Relaxed crystal structures

Bi3AsS6 (P21/m), relaxed in HSE06+D3:
{"group": "P2_1/m", "cell": {"a": 11.611, "b": 3.817, "c": 11.491, "beta": 107.97}, "sites": [["Bi", "2e", 0.0363, 0.25, 0.3326], ["Bi", "2e", 0.4305, 0.25, 0.8485], ["Bi", "2e", 0.6573, 0.25, 0.5785], ["As", "2e", 0.8079, 0.25, 0.0336], ["S", "2e", 0.0574, 0.25, 0.9003], ["S", "2e", 0.2226, 0.25, 0.2534], ["S", "2e", 0.3909, 0.25, 0.0681], ["S", "2e", 0.4296, 0.25, 0.6043], ["S", "2e", 0.7533, 0.25, 0.2054], ["S", "2e", 0.8713, 0.25, 0.5087]]}

Ba4LaAsS4 (I4/m), relaxed in HSE06+D3:
{"group": "I4/m", "cell": {"a": 9.926, "c": 6.23}, "sites": [["La", "2a", 0, 0, 0], ["As", "2b", 0, 0, 0.5], ["Ba", "8h", 0.4013, 0.1977, 0], ["S", "8h", 0.095, 0.2828, 0]]}

Cs4TaAsS3 (P21), relaxed in HSE06+D3:
{"group": "P2_1", "cell": {"a": 8.876, "b": 9.121, "c": 8.053, "beta": 100.63}, "sites": [["Ta", "2a", 0.6985, 0, 0.7399], ["S", "2a", 0.8031, 0.1846, 0.9231], ["S", "2a", 0.6441, 0.7922, 0.8779], ["S", "2a", 0.4725, 0.0855, 0.5858], ["As", "2a", 0.8691, 0.9367, 0.5529], ["Cs", "2a", 0.1424, 0.1738, 0.7672], ["Cs", "2a", 0.2779, 0.7753, 0.6622], ["Cs", "2a", 0.9017, 0.5719, 0.7488], ["Cs", "2a", 0.4962, 0.4206, 0.7875]]}

Cs4TaAsS3 (P1), relaxed in HSE06+D3:
{"group": "P1", "cell": {"a": 8.994, "b": 9.067, "c": 8.013, "alpha": 101.45, "beta": 101.63, "gamma": 88.3}, "sites": [["Ta", "1a", 0.6985, 0, 0.7399], ["Ta", "1a", 0.2899, 0.4179, 0.2387], ["S", "1a", 0.801, 0.2254, 0.9023], ["S", "1a", 0.1897, 0.5691, 0.04], ["S", "1a", 0.6846, 0.8356, 0.9224], ["S", "1a", 0.3444, 0.1841, 0.0969], ["S", "1a", 0.4623, 0.0483, 0.5926], ["S", "1a", 0.5129, 0.524, 0.4082], ["As", "1a", 0.8571, 0.8961, 0.5392], ["As", "1a", 0.1154, 0.3976, 0.4195], ["Cs", "1a", 0.1144, 0.1879, 0.7291], ["Cs", "1a", 0.8398, 0.5813, 0.183], ["Cs", "1a", 0.2751, 0.7633, 0.6781], ["Cs", "1a", 0.7032, 0.1942, 0.3022], ["Cs", "1a", 0.8635, 0.5563, 0.6983], ["Cs", "1a", 0.0531, -0.0023, 0.1751], ["Cs", "1a", 0.4684, 0.4075, 0.7901], ["Cs", "1a", 0.476, 0.8317, 0.2218]]}

Cs4NbAsS3 (P1), relaxed in HSE06+D3:
{"group": "P1", "cell": {"a": 8.991, "b": 9.056, "c": 8.001, "alpha": 101.54, "beta": 101.43, "gamma": 88.28}, "sites": [["Nb", "1a", 0.6985, 0, 0.7399], ["Nb", "1a", 0.2901, 0.4176, 0.2366], ["S", "1a", 0.8024, 0.2259, 0.9017], ["S", "1a", 0.1883, 0.5699, 0.0382], ["S", "1a", 0.685, 0.8341, 0.9221], ["S", "1a", 0.3436, 0.1824, 0.0946], ["S", "1a", 0.463, 0.0488, 0.5914], ["S", "1a", 0.5132, 0.5234, 0.4073], ["As", "1a", 0.8569, 0.8964, 0.54], ["As", "1a", 0.1163, 0.3974, 0.4168], ["Cs", "1a", 0.115, 0.1881, 0.7277], ["Cs", "1a", 0.8393, 0.5805, 0.1818], ["Cs", "1a", 0.278, 0.7635, 0.6789], ["Cs", "1a", 0.7013, 0.1927, 0.2998], ["Cs", "1a", 0.863, 0.5551, 0.6973], ["Cs", "1a", 0.0525, 0.9958, 0.1716], ["Cs", "1a", 0.4697, 0.4076, 0.7908], ["Cs", "1a", 0.4749, 0.8309, 0.2208]]}

Cs5AsS4 (Cmc21), relaxed in HSE06+D3:
{"group": "Cmc2_1", "cell": {"a": 9.829, "b": 15.446, "c": 9.589}, "sites": [["As", "4a", 0, 0.3728, 0.125], ["S", "4a", 0, 0.0249, 0.0852], ["S", "4a", 0, 0.4906, 0.2645], ["S", "8b", 0.1798, 0.2952, 0.1935], ["Cs", "4a", 0, 0.8527, 0.2904], ["Cs", "8b", 0.197, 0.1043, 0.3846], ["Cs", "8b", 0.3062, 0.115, 0.0177]]}

Cs3BaSiAsS3 (P1), relaxed in HSE06+D3:
{"group": "P1", "cell": {"a": 8.453, "b": 9.075, "c": 7.787, "alpha": 106.53, "beta": 99.85, "gamma": 88.58}, "sites": [["Si", "1a", 0.6985, 0, 0.7399], ["Si", "1a", 0.2799, 0.392, 0.2496], ["S", "1a", 0.8053, 0.2228, 0.9118], ["S", "1a", 0.1646, 0.5265, 0.0672], ["S", "1a", 0.6656, 0.87, 0.9236], ["S", "1a", 0.3344, 0.1762, 0.0765], ["S", "1a", 0.4671, 0.0526, 0.6088], ["S", "1a", 0.5068, 0.5089, 0.3836], ["As", "1a", 0.8727, 0.8821, 0.541], ["As", "1a", 0.1162, 0.3779, 0.4531], ["Ba", "1a", 0.108, 0.1839, 0.7401], ["Ba", "1a", 0.8627, 0.5358, 0.2351], ["Cs", "1a", 0.2886, 0.7607, 0.6843], ["Cs", "1a", 0.6867, 0.1701, 0.3235], ["Cs", "1a", 0.8533, 0.5719, 0.7301], ["Cs", "1a", 0.0425, 0.9809, 0.1603], ["Cs", "1a", 0.4742, 0.4166, 0.8169], ["Cs", "1a", 0.4621, 0.8084, 0.2208]]}

Cs4TaAsS3 (P-1), relaxed in HSE06+D3:
{"group": "P-1", "cell": {"a": 9.078, "b": 8.661, "c": 8.659, "alpha": 103.45, "beta": 99.54, "gamma": 92.38}, "sites": [["Ta", "2i", 0.8109, 0.1899, 0.7544], ["S", "2i", 0.0542, 0.1722, 0.8692], ["S", "2i", 0.7138, 0.9375, 0.615], ["S", "2i", 0.8069, 0.3596, 0.5824], ["As", "2i", 0.663, 0.2834, 0.9563], ["Cs", "2i", 0.0189, 0.7654, 0.7564], ["Cs", "2i", 0.6443, 0.6427, 0.8325], ["Cs", "2i", 0.2364, 0.3867, 0.6804], ["Cs", "2i", 0.3826, 0.9714, 0.7422]]}

Cs8TaNbAs2S6 (P1), relaxed in HSE06+D3:
{"group": "P1", "cell": {"a": 8.992, "b": 9.063, "c": 8.011, "alpha": 101.53, "beta": 101.57, "gamma": 88.32}, "sites": [["Nb", "1a", 0.6979, -0.0001, 0.7402], ["Ta", "1a", 0.2899, 0.418, 0.238], ["S", "1a", 0.8019, 0.2259, 0.9016], ["S", "1a", 0.1896, 0.569, 0.0393], ["S", "1a", 0.685, 0.8344, 0.9226], ["S", "1a", 0.3441, 0.1839, 0.0957], ["S", "1a", 0.462, 0.0481, 0.5916], ["S", "1a", 0.513, 0.5242, 0.4071], ["As", "1a", 0.8556, 0.8964, 0.5403], ["As", "1a", 0.1155, 0.3982, 0.4193], ["Cs", "1a", 0.1145, 0.1876, 0.728], ["Cs", "1a", 0.8394, 0.5806, 0.1824], ["Cs", "1a", 0.2767, 0.7633, 0.6788], ["Cs", "1a", 0.7025, 0.1937, 0.301], ["Cs", "1a", 0.8632, 0.5554, 0.6984], ["Cs", "1a", 0.0525, 0.998, 0.1736], ["Cs", "1a", 0.4692, 0.4072, 0.7897], ["Cs", "1a", 0.4753, 0.8319, 0.221]]}

Cs8TaNbAs2S6 (R3), relaxed in HSE06+D3:
{"group": "R3", "cell": {"a": 19.084, "c": 25.218}, "sites": [["Ta", "3a", 0, 0, -0.004], ["Nb", "3a", 0, 0, 0.4951], ["Nb", "9b", 0.2445, 0.0011, 0.2544], ["Ta", "9b", -0.0009, 0.7566, 0.7544], ["As", "3a", 0, 0, 0.09], ["As", "3a", 0, 0, 0.5885], ["As", "9b", 0.2332, -0.0162, 0.1615], ["As", "9b", 0.0175, 0.7695, 0.661], ["S", "9b", 0.1308, 0.0659, 0.9645], ["S", "9b", 0.9352, 0.8685, 0.4639], ["S", "9b", 0.1163, 0.9337, 0.2893], ["S", "9b", 0.0668, 0.8836, 0.7906], ["S", "9b", 0.3233, 0.9503, 0.2883], ["S", "9b", 0.0489, 0.6773, 0.7882], ["S", "9b", 0.3044, 0.1354, 0.2797], ["S", "9b", 0.8649, 0.6973, 0.7792], ["Cs", "3a", 0, 0, 0.347], ["Cs", "3a", 0, 0, 0.847], ["Cs", "9b", 0.4498, 0.2145, 0.8797], ["Cs", "9b", 0.7857, 0.5505, 0.3809], ["Cs", "9b", 0.1473, 0.1221, 0.1902], ["Cs", "9b", 0.8772, 0.854, 0.6897], ["Cs", "9b", 0.2893, 0.1131, 0.0488], ["Cs", "9b", 0.8864, 0.7115, 0.5496], ["Cs", "9b", 0.7499, 0.9948, 0.9041], ["Cs", "9b", 0.0054, 0.2488, 0.4031], ["Cs", "9b", 0.7882, 0.7817, 0.869], ["Cs", "9b", 0.2183, 0.2125, 0.3677]]}
